Relaxed crystal structures

Ca32Ti7TaN32 (P1), relaxed in r2SCANh:
{"group": "P1", "cell": {"a": 11.639, "b": 11.191, "c": 11.248, "alpha": 68.22, "beta": 83.59, "gamma": 117.5}, "sites": [["Ca", "1a", 0.5099, 0.2341, 0.8133], ["Ca", "1a", 0.998, 0.2746, 0.686], ["Ca", "1a", 0.62, 0.4502, 0.4918], ["Ca", "1a", 0.894, 0.0605, 0.0096], ["Ca", "1a", 0.8435, 0.4583, 0.6794], ["Ca", "1a", 0.6658, 0.0539, 0.8189], ["Ca", "1a", 0.0315, 0.4332, 0.9039], ["Ca", "1a", 0.4821, 0.0808, 0.5973], ["Ca", "1a", 0.2631, 0.4873, 0.0658], ["Ca", "1a", 0.7532, 0.5369, 0.9343], ["Ca", "1a", 0.3708, 0.7, 0.7419], ["Ca", "1a", 0.6396, 0.3142, 0.2653], ["Ca", "1a", 0.5926, 0.7056, 0.9316], ["Ca", "1a", 0.4191, 0.3079, 0.0702], ["Ca", "1a", 0.7773, 0.6815, 0.1558], ["Ca", "1a", 0.2335, 0.3317, 0.8471], ["Ca", "1a", 0.0097, 0.7349, 0.3154], ["Ca", "1a", 0.4924, 0.7687, 0.1887], ["Ca", "1a", 0.1211, 0.9503, 0.9907], ["Ca", "1a", 0.3902, 0.5618, 0.5119], ["Ca", "1a", 0.3371, 0.9507, 0.1861], ["Ca", "1a", 0.165, 0.5552, 0.3233], ["Ca", "1a", 0.5263, 0.929, 0.4082], ["Ca", "1a", 0.984, 0.5834, 0.0974], ["Ca", "1a", 0.7635, 0.9863, 0.566], ["Ca", "1a", 0.2489, 0.0256, 0.4368], ["Ca", "1a", 0.8749, 0.203, 0.2456], ["Ca", "1a", 0.1406, 0.8125, 0.7609], ["Ca", "1a", 0.0953, 0.2058, 0.4303], ["Ca", "1a", 0.9185, 0.8075, 0.5701], ["Ca", "1a", 0.2775, 0.1808, 0.6549], ["Ca", "1a", 0.7328, 0.8311, 0.348], ["Ta", "1a", 0.7073, 0.1947, 0.0411], ["Ti", "1a", 0.8004, 0.314, 0.4636], ["Ti", "1a", 0.4601, 0.4477, 0.2902], ["Ti", "1a", 0.5509, 0.5646, 0.7134], ["Ti", "1a", 0.2092, 0.6964, 0.5404], ["Ti", "1a", 0.3002, 0.8147, 0.9628], ["Ti", "1a", 0.9605, 0.9477, 0.7896], ["Ti", "1a", 0.0507, 0.0658, 0.2122], ["N", "1a", 0.8224, 0.3663, 0.0706], ["N", "1a", 0.6857, 0.145, 0.4331], ["N", "1a", 0.541, 0.1926, 0.0292], ["N", "1a", 0.9625, 0.3085, 0.4722], ["N", "1a", 0.8292, 0.2403, 0.8729], ["N", "1a", 0.6802, 0.2697, 0.6307], ["N", "1a", 0.1858, 0.5115, 0.6843], ["N", "1a", 0.3225, 0.9983, 0.819], ["N", "1a", 0.5751, 0.6169, 0.3203], ["N", "1a", 0.436, 0.3949, 0.6831], ["N", "1a", 0.2987, 0.4539, 0.28], ["N", "1a", 0.7143, 0.5625, 0.7238], ["N", "1a", 0.5812, 0.4924, 0.1224], ["N", "1a", 0.4298, 0.5194, 0.8805], ["N", "1a", 0.9384, 0.7642, 0.9341], ["N", "1a", 0.0709, 0.2488, 0.0688], ["N", "1a", 0.3241, 0.8655, 0.571], ["N", "1a", 0.1848, 0.6445, 0.9335], ["N", "1a", 0.0475, 0.7009, 0.5277], ["N", "1a", 0.4629, 0.811, 0.9713], ["N", "1a", 0.3301, 0.741, 0.3736], ["N", "1a", 0.1793, 0.7693, 0.1305], ["N", "1a", 0.6855, 0.0115, 0.1852], ["N", "1a", 0.8227, 0.4979, 0.3192], ["N", "1a", 0.0751, 0.1173, 0.8197], ["N", "1a", 0.9358, 0.896, 0.1823], ["N", "1a", 0.7975, 0.9506, 0.7809], ["N", "1a", 0.2143, 0.065, 0.2214], ["N", "1a", 0.0805, 0.9923, 0.6223], ["N", "1a", 0.9301, 0.0211, 0.3794], ["N", "1a", 0.4376, 0.264, 0.4339], ["N", "1a", 0.573, 0.7483, 0.5697]]}

Ca32Ti7RuN32 (P1), relaxed in r2SCANh:
{"group": "P1", "cell": {"a": 11.651, "b": 11.174, "c": 11.142, "alpha": 68.24, "beta": 83.66, "gamma": 117.46}, "sites": [["Ca", "1a", 0.5099, 0.2341, 0.8133], ["Ca", "1a", 0.9944, 0.2762, 0.686], ["Ca", "1a", 0.6185, 0.4494, 0.4899], ["Ca", "1a", 0.8867, 0.0616, 0.0056], ["Ca", "1a", 0.8412, 0.4547, 0.6825], ["Ca", "1a", 0.6678, 0.058, 0.8263], ["Ca", "1a", 0.0259, 0.4304, 0.9005], ["Ca", "1a", 0.4809, 0.0807, 0.5956], ["Ca", "1a", 0.2588, 0.4864, 0.0631], ["Ca", "1a", 0.7525, 0.5385, 0.9302], ["Ca", "1a", 0.3684, 0.7, 0.739], ["Ca", "1a", 0.6378, 0.3127, 0.2567], ["Ca", "1a", 0.5897, 0.7062, 0.9273], ["Ca", "1a", 0.4156, 0.31, 0.0691], ["Ca", "1a", 0.7756, 0.6816, 0.1524], ["Ca", "1a", 0.2296, 0.3309, 0.8452], ["Ca", "1a", 0.0058, 0.7316, 0.3137], ["Ca", "1a", 0.4908, 0.7684, 0.1844], ["Ca", "1a", 0.1175, 0.9496, 0.9893], ["Ca", "1a", 0.3879, 0.5614, 0.5087], ["Ca", "1a", 0.3321, 0.9474, 0.1852], ["Ca", "1a", 0.1635, 0.5554, 0.3207], ["Ca", "1a", 0.5249, 0.931, 0.4015], ["Ca", "1a", 0.9804, 0.5804, 0.0922], ["Ca", "1a", 0.7609, 0.9881, 0.5624], ["Ca", "1a", 0.2467, 0.0269, 0.4336], ["Ca", "1a", 0.8636, 0.1981, 0.2347], ["Ca", "1a", 0.1373, 0.8111, 0.7575], ["Ca", "1a", 0.0897, 0.2051, 0.4271], ["Ca", "1a", 0.9154, 0.8078, 0.5662], ["Ca", "1a", 0.276, 0.1805, 0.6522], ["Ca", "1a", 0.7297, 0.8329, 0.3415], ["Ru", "1a", 0.6978, 0.1926, 0.0427], ["Ti", "1a", 0.7975, 0.3137, 0.4604], ["Ti", "1a", 0.4586, 0.4471, 0.2877], ["Ti", "1a", 0.5476, 0.5638, 0.7108], ["Ti", "1a", 0.2092, 0.6979, 0.5365], ["Ti", "1a", 0.2977, 0.8148, 0.96], ["Ti", "1a", 0.9593, 0.949, 0.7858], ["Ti", "1a", 0.0471, 0.0648, 0.2098], ["N", "1a", 0.8282, 0.3781, 0.0535], ["N", "1a", 0.6834, 0.1458, 0.4273], ["N", "1a", 0.5409, 0.1916, 0.0422], ["N", "1a", 0.9602, 0.3108, 0.4686], ["N", "1a", 0.8397, 0.2478, 0.8681], ["N", "1a", 0.6777, 0.2675, 0.631], ["N", "1a", 0.1897, 0.5157, 0.6784], ["N", "1a", 0.3209, 1.0005, 0.817], ["N", "1a", 0.5723, 0.615, 0.3191], ["N", "1a", 0.4336, 0.3931, 0.6817], ["N", "1a", 0.296, 0.4521, 0.2789], ["N", "1a", 0.7104, 0.5603, 0.7206], ["N", "1a", 0.5797, 0.4942, 0.118], ["N", "1a", 0.4266, 0.5186, 0.8789], ["N", "1a", 0.9375, 0.7656, 0.9303], ["N", "1a", 0.0698, 0.2492, 0.0676], ["N", "1a", 0.3241, 0.868, 0.5661], ["N", "1a", 0.1851, 0.6471, 0.9284], ["N", "1a", 0.0454, 0.7, 0.5277], ["N", "1a", 0.4606, 0.8117, 0.9675], ["N", "1a", 0.3299, 0.7431, 0.3683], ["N", "1a", 0.1753, 0.767, 0.1296], ["N", "1a", 0.6875, 0.0078, 0.172], ["N", "1a", 0.8194, 0.4978, 0.317], ["N", "1a", 0.0746, 0.1183, 0.8154], ["N", "1a", 0.9331, 0.894, 0.1807], ["N", "1a", 0.7952, 0.9503, 0.7798], ["N", "1a", 0.2124, 0.0652, 0.2167], ["N", "1a", 0.0785, 0.9926, 0.6175], ["N", "1a", 0.9256, 0.0196, 0.3774], ["N", "1a", 0.4366, 0.2629, 0.4302], ["N", "1a", 0.5705, 0.7486, 0.5665]]}

Ca32MnTi7N32 (P1), relaxed in r2SCANh:
{"group": "P1", "cell": {"a": 11.609, "b": 11.161, "c": 11.157, "alpha": 68.49, "beta": 83.86, "gamma": 117.9}, "sites": [["Ca", "1a", 0.5099, 0.2341, 0.8133], ["Ca", "1a", 0.9834, 0.2574, 0.69], ["Ca", "1a", 0.6147, 0.4414, 0.491], ["Ca", "1a", 0.8783, 0.0497, 0.0108], ["Ca", "1a", 0.8384, 0.4455, 0.6811], ["Ca", "1a", 0.655, 0.0447, 0.8253], ["Ca", "1a", 0.0185, 0.4164, 0.9062], ["Ca", "1a", 0.4748, 0.0725, 0.5956], ["Ca", "1a", 0.2577, 0.4818, 0.0635], ["Ca", "1a", 0.732, 0.5041, 0.9376], ["Ca", "1a", 0.3632, 0.6908, 0.7409], ["Ca", "1a", 0.6286, 0.2981, 0.2577], ["Ca", "1a", 0.5885, 0.6962, 0.9289], ["Ca", "1a", 0.4054, 0.298, 0.072], ["Ca", "1a", 0.7703, 0.6686, 0.1547], ["Ca", "1a", 0.2238, 0.3218, 0.8453], ["Ca", "1a", 0.0092, 0.7311, 0.3129], ["Ca", "1a", 0.4867, 0.7593, 0.1866], ["Ca", "1a", 0.1131, 0.9404, 0.9914], ["Ca", "1a", 0.3801, 0.5498, 0.5089], ["Ca", "1a", 0.3421, 0.9487, 0.1756], ["Ca", "1a", 0.1563, 0.546, 0.3213], ["Ca", "1a", 0.5204, 0.9197, 0.404], ["Ca", "1a", 0.9722, 0.5696, 0.0943], ["Ca", "1a", 0.7583, 0.9821, 0.5629], ["Ca", "1a", 0.2363, 0.0101, 0.4367], ["Ca", "1a", 0.8614, 0.1883, 0.2381], ["Ca", "1a", 0.1293, 0.799, 0.759], ["Ca", "1a", 0.0873, 0.1959, 0.4297], ["Ca", "1a", 0.9061, 0.7954, 0.571], ["Ca", "1a", 0.2701, 0.1686, 0.6553], ["Ca", "1a", 0.7256, 0.8227, 0.3443], ["Mn", "1a", 0.7031, 0.1876, 0.0396], ["Ti", "1a", 0.7926, 0.3046, 0.4609], ["Ti", "1a", 0.4521, 0.4367, 0.2899], ["Ti", "1a", 0.5421, 0.5552, 0.7102], ["Ti", "1a", 0.2025, 0.6873, 0.5385], ["Ti", "1a", 0.2914, 0.8041, 0.9614], ["Ti", "1a", 0.9518, 0.9364, 0.7892], ["Ti", "1a", 0.0433, 0.0545, 0.2111], ["N", "1a", 0.8152, 0.3558, 0.0671], ["N", "1a", 0.6767, 0.1351, 0.4296], ["N", "1a", 0.5499, 0.2054, 0.0318], ["N", "1a", 0.9542, 0.2978, 0.4713], ["N", "1a", 0.8211, 0.2284, 0.878], ["N", "1a", 0.6738, 0.2597, 0.6302], ["N", "1a", 0.1774, 0.5017, 0.6814], ["N", "1a", 0.3176, 0.9909, 0.8192], ["N", "1a", 0.5682, 0.6065, 0.3205], ["N", "1a", 0.4261, 0.385, 0.6805], ["N", "1a", 0.2902, 0.4442, 0.2809], ["N", "1a", 0.7033, 0.5461, 0.7183], ["N", "1a", 0.5708, 0.4825, 0.1217], ["N", "1a", 0.4232, 0.5107, 0.8783], ["N", "1a", 0.9279, 0.7513, 0.9318], ["N", "1a", 0.0674, 0.2399, 0.0688], ["N", "1a", 0.3186, 0.8567, 0.5693], ["N", "1a", 0.1756, 0.6345, 0.9303], ["N", "1a", 0.0402, 0.6939, 0.5309], ["N", "1a", 0.4531, 0.7966, 0.9713], ["N", "1a", 0.323, 0.7338, 0.3696], ["N", "1a", 0.1725, 0.7594, 0.129], ["N", "1a", 0.6842, 0.0058, 0.1748], ["N", "1a", 0.8165, 0.489, 0.3178], ["N", "1a", 0.0682, 0.106, 0.8194], ["N", "1a", 0.9273, 0.8843, 0.1815], ["N", "1a", 0.7901, 0.9452, 0.7804], ["N", "1a", 0.2062, 0.0473, 0.2184], ["N", "1a", 0.0714, 0.9811, 0.6214], ["N", "1a", 0.9235, 0.0099, 0.3787], ["N", "1a", 0.4282, 0.2513, 0.4321], ["N", "1a", 0.5663, 0.7404, 0.5669]]}
